Relaxed structures: Fm-3m NbN(100) on Fm-3m Rb2O(100)

5 cells of NbN(100) on 2 of Rb2O(100), with [031] along [001]; the film is strained by −3.7% and −3.7% in the plane and +1.6% along its normal. The learned potential PET-MAD placed the film on the substrate, for up to three pairs of terminations. DFT then relaxed up to 6 Å on each side of the interface, with the rest of the substrate held and the rest of the film rigid, and the same atoms of each slab alone.

The interface (30 N, 30 Nb, 12 O and 24 Rb atoms), relaxed in r2SCAN+rVV10:
96
Lattice="4.7417 4.7417 0 -4.7417 4.7417 0 0 0 48" pbc="T T F"
Rb -2.354 4.761 6.864
Rb 2.387 4.761 6.864
O -2.378 2.385 8.341
O 2.364 2.385 8.341
Rb -0.005 2.374 9.717
Rb -0.005 7.116 9.717
Rb -2.375 4.746 10.171
Rb 2.367 4.746 10.171
O -0.006 4.745 11.708
O 4.735 4.745 11.708
Rb 0 2.371 13.355
Rb -2.371 4.742 13.355
Rb 2.371 4.742 13.355
Rb 0 7.113 13.355
O -2.371 2.371 15.031
O 2.371 2.371 15.031
Rb 0 2.371 16.708
Rb -2.371 4.742 16.708
Rb 2.371 4.742 16.708
Rb 0 7.113 16.708
O 0 0 18.384
O 0 4.742 18.384
Rb 0 2.371 20.061
Rb -2.371 4.742 20.061
Rb 2.371 4.742 20.061
Rb 0 7.113 20.061
O -2.371 2.378 21.685
O 2.368 2.377 21.684
Rb -0.001 2.408 23.233
Rb -0.006 7.123 23.234
Rb -2.383 4.76 23.643
Rb 2.382 4.771 23.644
O 0.001 4.774 24.918
O 0.001 0.025 24.97
Rb 0.047 2.382 26.467
Rb 0.007 7.172 26.479
N -0.783 2.116 29.472
N 3.012 4.005 29.464
N 0.161 4.958 29.474
N -2.688 5.911 29.456
N 1.107 7.794 29.462
Nb 0.164 0.21 29.863
Nb 1.123 3.068 29.883
Nb -1.739 4.018 29.859
Nb 2.06 5.897 29.863
Nb -0.797 6.848 29.891
Nb -0.787 2.111 31.828
Nb 3.007 4.013 31.843
Nb 0.163 4.956 31.842
Nb -2.685 5.901 31.84
Nb 1.113 7.804 31.831
N -1.732 4.006 32.045
N 2.058 5.909 32.047
N 0.161 0.215 32.05
N 1.11 3.058 32.06
N -0.785 6.855 32.066
N -0.786 2.111 34.099
N 3.005 4.012 34.1
N 0.164 4.956 34.109
N -2.68 5.902 34.094
N 1.112 7.804 34.094
Nb 0.164 0.215 34.491
Nb 1.112 3.054 34.49
Nb -1.734 4.008 34.491
Nb 2.059 5.909 34.492
Nb -0.786 6.857 34.489
N 0.162 0.213 36.603
Nb -0.786 2.111 36.602
N 1.111 3.058 36.603
N -1.735 4.007 36.603
Nb 3.007 4.008 36.602
Nb 0.162 4.956 36.602
Nb -2.683 5.905 36.602
N 2.059 5.903 36.603
N -0.786 6.852 36.603
Nb 1.111 7.801 36.602
N -0.783 2.112 38.789
N 3.011 4.008 38.789
N 0.166 4.957 38.789
N -2.679 5.905 38.789
N 1.114 7.802 38.789
Nb 0.165 0.217 39.039
Nb 1.114 3.062 39.039
Nb -1.731 4.01 39.039
Nb 2.062 5.907 39.039
Nb -0.783 6.855 39.039
Nb -0.781 2.107 40.971
Nb 3.013 4.003 40.971
Nb 0.168 4.952 40.971
Nb -2.677 5.9 40.971
Nb 1.116 7.797 40.971
N 0.168 0.21 41.29
N 1.116 3.055 41.29
N -1.729 4.004 41.29
N 2.065 5.901 41.29
N -0.78 6.849 41.29

The slab of Fm-3m Rb2O(100) alone (12 O and 24 Rb atoms), relaxed in r2SCAN+rVV10:
36
Lattice="4.7417 4.7417 0 -4.7417 4.7417 0 0 0 33.6" pbc="T T F"
Rb -2.354 4.761 6.953
Rb 2.387 4.761 6.953
O -2.378 2.385 8.43
O 2.364 2.385 8.43
Rb -0.005 2.374 9.806
Rb -0.005 7.116 9.806
Rb -2.375 4.746 10.259
Rb 2.367 4.746 10.259
O -0.006 4.745 11.796
O 4.735 4.745 11.796
Rb 0 2.371 13.444
Rb -2.371 4.742 13.444
Rb 2.371 4.742 13.444
Rb 0 7.113 13.444
O -2.371 2.371 15.12
O 2.371 2.371 15.12
Rb 0 2.371 16.797
Rb -2.371 4.742 16.797
Rb 2.371 4.742 16.797
Rb 0 7.113 16.797
O 0 0 18.473
O 0 4.742 18.473
Rb 0 2.371 20.149
Rb -2.371 4.742 20.149
Rb 2.371 4.742 20.149
Rb 0 7.113 20.149
O -2.368 2.373 21.82
O -2.368 7.114 21.82
Rb 0.005 2.375 23.334
Rb 0.005 7.117 23.334
Rb -2.365 4.746 23.78
Rb 2.377 4.746 23.78
O -4.734 4.747 25.175
O 0.008 4.747 25.175
Rb 0.016 2.378 26.6
Rb 0.016 7.12 26.6

The strained slab of Fm-3m NbN(100) alone (30 N and 30 Nb atoms), relaxed in r2SCAN+rVV10:
60
Lattice="4.7417 4.7417 0 -4.7417 4.7417 0 0 0 25.6" pbc="T T F"
N -0.781 2.114 6.837
N 3.012 4.011 6.835
N 0.166 4.959 6.836
N -2.678 5.908 6.836
N 1.115 7.804 6.836
Nb 0.167 0.217 7.206
Nb 1.115 3.063 7.206
Nb -1.73 4.011 7.207
Nb 2.063 5.907 7.206
Nb -0.782 6.856 7.206
Nb -0.781 2.115 9.174
Nb 3.012 4.011 9.173
Nb 0.167 4.959 9.173
Nb -2.678 5.908 9.173
Nb 1.116 7.805 9.173
N 0.167 0.218 9.388
N 1.116 3.063 9.388
N -1.729 4.011 9.388
N 2.064 5.908 9.388
N -0.781 6.856 9.388
N -0.78 2.115 11.448
N 3.013 4.011 11.446
N 0.168 4.96 11.447
N -2.677 5.908 11.447
N 1.117 7.804 11.447
Nb 0.168 0.217 11.82
Nb 1.117 3.064 11.82
Nb -1.729 4.011 11.82
Nb 2.064 5.907 11.82
Nb -0.78 6.857 11.82
N 0.169 0.216 13.927
Nb -0.779 2.114 13.925
N 1.117 3.061 13.927
N -1.728 4.009 13.927
Nb 3.014 4.011 13.925
Nb 0.169 4.959 13.925
Nb -2.676 5.907 13.925
N 2.065 5.906 13.927
N -0.78 6.854 13.927
Nb 1.117 7.804 13.925
N -0.776 2.114 16.113
N 3.017 4.011 16.113
N 0.172 4.959 16.113
N -2.673 5.907 16.113
N 1.121 7.804 16.113
Nb 0.172 0.219 16.363
Nb 1.12 3.064 16.363
Nb -1.725 4.012 16.363
Nb 2.069 5.909 16.363
Nb -0.776 6.857 16.363
Nb -0.774 2.109 18.295
Nb 3.019 4.006 18.295
Nb 0.174 4.954 18.295
Nb -2.671 5.902 18.295
Nb 1.123 7.799 18.295
N 0.175 0.213 18.613
N 1.123 3.058 18.613
N -1.722 4.006 18.613
N 2.071 5.903 18.613
N -0.774 6.851 18.613
